Relaxed structures from a DFT study of CH2C adsorbed on Al-terminated γ-TiAl(110)

They can include metastable forms and reference structures, such as a clean host or a free molecule. Learned potentials proposed many of the starting structures, and made any amorphous part.

A slab (Al48C2H2Ti36), relaxed in rev-vdW-DF2 with the first 48 atoms held:
88
Lattice="12.1905 0 0 -4.0635 11.2331 0 0 0 25" pbc="T T F"
Al 0 1.404 6
Al 4.064 1.404 6
Al 8.127 1.404 6
Al 0 4.212 6
Al 4.064 4.212 6
Al 8.127 4.212 6
Al 0 7.021 6
Al 4.064 7.021 6
Al 8.127 7.021 6
Al 0 9.829 6
Al 4.064 9.829 6
Al 8.127 9.829 6
Ti 2.032 0 7.404
Ti 6.095 0 7.404
Ti 10.159 0 7.404
Ti 2.032 2.808 7.404
Ti 6.095 2.808 7.404
Ti 10.159 2.808 7.404
Ti -2.032 5.617 7.404
Ti 2.032 5.617 7.404
Ti 6.095 5.617 7.404
Ti -2.032 8.425 7.404
Ti 2.032 8.425 7.404
Ti 6.095 8.425 7.404
Al 0 1.404 8.808
Al 4.064 1.404 8.808
Al 8.127 1.404 8.808
Al 0 4.212 8.808
Al 4.064 4.212 8.808
Al 8.127 4.212 8.808
Al 0 7.021 8.808
Al 4.064 7.021 8.808
Al 8.127 7.021 8.808
Al 0 9.829 8.808
Al 4.064 9.829 8.808
Al 8.127 9.829 8.808
Ti 2.032 0 10.212
Ti 6.095 0 10.212
Ti 10.159 0 10.212
Ti 2.032 2.808 10.212
Ti 6.095 2.808 10.212
Ti 10.159 2.808 10.212
Ti -2.032 5.617 10.212
Ti 2.032 5.617 10.212
Ti 6.095 5.617 10.212
Ti -2.032 8.425 10.212
Ti 2.032 8.425 10.212
Ti 6.095 8.425 10.212
Al -0.003 1.405 11.627
Al 4.064 1.407 11.635
Al 8.127 1.4 11.63
Al -0.002 4.21 11.625
Al 4.065 4.207 11.631
Al 8.127 4.224 11.636
Al -0.017 7.022 11.629
Al 4.075 7.02 11.633
Al 8.129 7.02 11.649
Al -0.001 9.837 11.627
Al 4.063 9.829 11.631
Al 8.126 9.816 11.635
Ti 2.011 0.002 13.031
Ti 2.019 2.814 13.048
Ti 6.119 2.814 13.046
Ti 10.145 2.811 13.029
Ti 6.109 11.22 13.037
Ti -2.005 5.621 13.068
Ti 2.037 5.645 13.074
Ti 6.075 5.617 13.071
Ti -2.005 8.424 13.066
Ti 2.034 8.397 13.077
Ti 6.077 8.418 13.072
Ti 2.035 11.229 13.053
Al -0.026 4.185 14.339
Al -0.024 9.865 14.338
Al -0.007 1.402 14.361
Al 4.06 1.409 14.355
Al 8.135 1.401 14.364
Al 4.077 4.184 14.354
Al 8.136 4.224 14.36
Al 4.086 7.018 14.43
Al 8.149 7.02 14.371
Al 4.079 9.848 14.356
Al 8.131 9.816 14.359
Al -0.108 7.024 14.624
C 2 7.019 14.669
C 1.431 7.017 16.022
H 1.507 6.098 16.622
H 1.507 7.934 16.625

A slab (Al48C2H2Ti36), relaxed in rev-vdW-DF2 with the first 48 atoms held:
88
Lattice="12.1905 0 0 -4.0635 11.2331 0 0 0 25" pbc="T T F"
Al 0 1.404 6
Al 4.064 1.404 6
Al 8.127 1.404 6
Al 0 4.212 6
Al 4.064 4.212 6
Al 8.127 4.212 6
Al 0 7.021 6
Al 4.064 7.021 6
Al 8.127 7.021 6
Al 0 9.829 6
Al 4.064 9.829 6
Al 8.127 9.829 6
Ti 2.032 0 7.404
Ti 6.095 0 7.404
Ti 10.159 0 7.404
Ti 2.032 2.808 7.404
Ti 6.095 2.808 7.404
Ti 10.159 2.808 7.404
Ti -2.032 5.617 7.404
Ti 2.032 5.617 7.404
Ti 6.095 5.617 7.404
Ti -2.032 8.425 7.404
Ti 2.032 8.425 7.404
Ti 6.095 8.425 7.404
Al 0 1.404 8.808
Al 4.064 1.404 8.808
Al 8.127 1.404 8.808
Al 0 4.212 8.808
Al 4.064 4.212 8.808
Al 8.127 4.212 8.808
Al 0 7.021 8.808
Al 4.064 7.021 8.808
Al 8.127 7.021 8.808
Al 0 9.829 8.808
Al 4.064 9.829 8.808
Al 8.127 9.829 8.808
Ti 2.032 0 10.212
Ti 6.095 0 10.212
Ti 10.159 0 10.212
Ti 2.032 2.808 10.212
Ti 6.095 2.808 10.212
Ti 10.159 2.808 10.212
Ti -2.032 5.617 10.212
Ti 2.032 5.617 10.212
Ti 6.095 5.617 10.212
Ti -2.032 8.425 10.212
Ti 2.032 8.425 10.212
Ti 6.095 8.425 10.212
Al 0.001 1.417 11.635
Al 4.065 1.404 11.631
Al 8.128 1.396 11.626
Al -0.002 4.213 11.649
Al 4.053 4.213 11.633
Al 8.144 4.211 11.629
Al 0 7.009 11.637
Al 4.063 7.026 11.632
Al 8.129 7.022 11.625
Al 0 9.832 11.63
Al 4.064 9.825 11.635
Al 8.131 9.828 11.627
Ti 2.019 0.013 13.038
Ti -2.019 8.421 13.029
Ti 2.009 8.418 13.046
Ti 6.108 8.418 13.047
Ti 6.117 11.231 13.031
Ti 6.092 0.003 13.052
Ti 2.05 2.814 13.072
Ti 6.093 2.833 13.073
Ti 10.132 2.808 13.066
Ti 2.053 5.615 13.072
Ti 6.091 5.586 13.075
Ti 10.132 5.612 13.069
Al 8.151 1.367 14.337
Al 8.152 7.048 14.34
Al -0.004 1.416 14.359
Al 4.049 1.385 14.357
Al -0.022 4.212 14.371
Al 4.04 4.213 14.429
Al -0.008 7.008 14.36
Al 4.051 7.048 14.354
Al -0.008 9.831 14.364
Al 4.068 9.823 14.355
Al 8.133 9.831 14.361
Al 8.235 4.209 14.621
C 6.128 4.226 14.669
C 6.696 4.208 16.02
H 6.619 3.287 16.616
H 6.629 5.122 16.63

A slab (Al48C2H2Ti36), relaxed in rev-vdW-DF2 with the first 48 atoms held:
88
Lattice="12.1905 0 0 -4.0635 11.2331 0 0 0 25" pbc="T T F"
Al 0 1.404 6
Al 4.064 1.404 6
Al 8.127 1.404 6
Al 0 4.212 6
Al 4.064 4.212 6
Al 8.127 4.212 6
Al 0 7.021 6
Al 4.064 7.021 6
Al 8.127 7.021 6
Al 0 9.829 6
Al 4.064 9.829 6
Al 8.127 9.829 6
Ti 2.032 0 7.404
Ti 6.095 0 7.404
Ti 10.159 0 7.404
Ti 2.032 2.808 7.404
Ti 6.095 2.808 7.404
Ti 10.159 2.808 7.404
Ti -2.032 5.617 7.404
Ti 2.032 5.617 7.404
Ti 6.095 5.617 7.404
Ti -2.032 8.425 7.404
Ti 2.032 8.425 7.404
Ti 6.095 8.425 7.404
Al 0 1.404 8.808
Al 4.064 1.404 8.808
Al 8.127 1.404 8.808
Al 0 4.212 8.808
Al 4.064 4.212 8.808
Al 8.127 4.212 8.808
Al 0 7.021 8.808
Al 4.064 7.021 8.808
Al 8.127 7.021 8.808
Al 0 9.829 8.808
Al 4.064 9.829 8.808
Al 8.127 9.829 8.808
Ti 2.032 0 10.212
Ti 6.095 0 10.212
Ti 10.159 0 10.212
Ti 2.032 2.808 10.212
Ti 6.095 2.808 10.212
Ti 10.159 2.808 10.212
Ti -2.032 5.617 10.212
Ti 2.032 5.617 10.212
Ti 6.095 5.617 10.212
Ti -2.032 8.425 10.212
Ti 2.032 8.425 10.212
Ti 6.095 8.425 10.212
Al 0.01 1.398 11.639
Al 4.055 1.39 11.636
Al 8.125 1.401 11.627
Al 0.007 4.205 11.636
Al 4.062 4.204 11.626
Al 8.122 4.219 11.628
Al 0.002 7.013 11.63
Al 4.064 7.037 11.638
Al 8.126 7.018 11.63
Al -0.007 9.824 11.641
Al 4.064 9.823 11.644
Al 8.133 9.829 11.639
Ti 2.049 2.778 13.047
Ti 6.103 2.803 13.026
Ti 10.131 2.812 13.037
Ti 2.068 5.614 13.034
Ti 6.065 5.626 13.034
Ti 10.157 5.611 13.042
Ti 6.1 0.005 13.054
Ti 10.153 0.016 13.055
Ti 1.992 8.425 13.081
Ti 6.138 8.431 13.085
Ti -2.033 8.367 13.151
Ti -2.034 11.16 13.174
Al -0.042 1.455 14.349
Al 0.058 6.964 14.339
Al 8.078 6.976 14.343
Al 4.112 1.438 14.354
Al 8.12 1.408 14.357
Al 0.014 4.205 14.353
Al 4.066 4.207 14.362
Al 8.111 4.215 14.358
Al 4.064 7.038 14.356
Al 4.063 9.825 14.36
Al 0.098 9.89 14.412
Al 8.027 9.905 14.407
C -2.029 9.854 14.78
C -2.06 8.815 15.729
H -2.974 8.54 16.283
H -1.169 8.479 16.282

A slab (Al48C2H2Ti36), relaxed in rev-vdW-DF2 with the first 48 atoms held:
88
Lattice="12.1905 0 0 -4.0635 11.2331 0 0 0 25" pbc="T T F"
Al 0 1.404 6
Al 4.064 1.404 6
Al 8.127 1.404 6
Al 0 4.212 6
Al 4.064 4.212 6
Al 8.127 4.212 6
Al 0 7.021 6
Al 4.064 7.021 6
Al 8.127 7.021 6
Al 0 9.829 6
Al 4.064 9.829 6
Al 8.127 9.829 6
Ti 2.032 0 7.404
Ti 6.095 0 7.404
Ti 10.159 0 7.404
Ti 2.032 2.808 7.404
Ti 6.095 2.808 7.404
Ti 10.159 2.808 7.404
Ti -2.032 5.617 7.404
Ti 2.032 5.617 7.404
Ti 6.095 5.617 7.404
Ti -2.032 8.425 7.404
Ti 2.032 8.425 7.404
Ti 6.095 8.425 7.404
Al 0 1.404 8.808
Al 4.064 1.404 8.808
Al 8.127 1.404 8.808
Al 0 4.212 8.808
Al 4.064 4.212 8.808
Al 8.127 4.212 8.808
Al 0 7.021 8.808
Al 4.064 7.021 8.808
Al 8.127 7.021 8.808
Al 0 9.829 8.808
Al 4.064 9.829 8.808
Al 8.127 9.829 8.808
Ti 2.032 0 10.212
Ti 6.095 0 10.212
Ti 10.159 0 10.212
Ti 2.032 2.808 10.212
Ti 6.095 2.808 10.212
Ti 10.159 2.808 10.212
Ti -2.032 5.617 10.212
Ti 2.032 5.617 10.212
Ti 6.095 5.617 10.212
Ti -2.032 8.425 10.212
Ti 2.032 8.425 10.212
Ti 6.095 8.425 10.212
Al 0.001 1.407 11.63
Al 4.063 1.387 11.637
Al 8.125 1.412 11.631
Al 0.005 4.206 11.628
Al 4.065 4.221 11.626
Al 8.12 4.219 11.636
Al 0.003 7.024 11.627
Al 4.072 7.034 11.636
Al 8.118 7.027 11.639
Al 0 9.834 11.644
Al 4.071 9.834 11.642
Al 8.121 9.828 11.638
Ti 2.063 2.799 13.035
Ti 6.059 2.811 13.033
Ti 10.159 2.813 13.042
Ti -2.004 5.612 13.036
Ti 2.024 5.622 13.026
Ti 6.078 5.646 13.046
Ti 6.134 -0.001 13.08
Ti -2.026 8.409 13.054
Ti 2.027 8.419 13.055
Ti -2.074 11.227 13.085
Ti 10.161 0.057 13.152
Ti 6.098 8.498 13.174
Al 0.049 1.448 14.343
Al 8.068 1.46 14.338
Al 8.17 6.969 14.348
Al 4.063 1.387 14.356
Al 0.015 4.209 14.358
Al 4.062 4.218 14.362
Al 8.114 4.219 14.353
Al 0.007 7.016 14.357
Al 4.015 6.986 14.354
Al 0 9.833 14.36
Al 3.967 9.769 14.413
Al 8.229 9.752 14.405
C 6.094 9.801 14.78
C 6.136 10.838 15.731
H 7.054 11.103 16.285
H 5.249 11.182 16.285
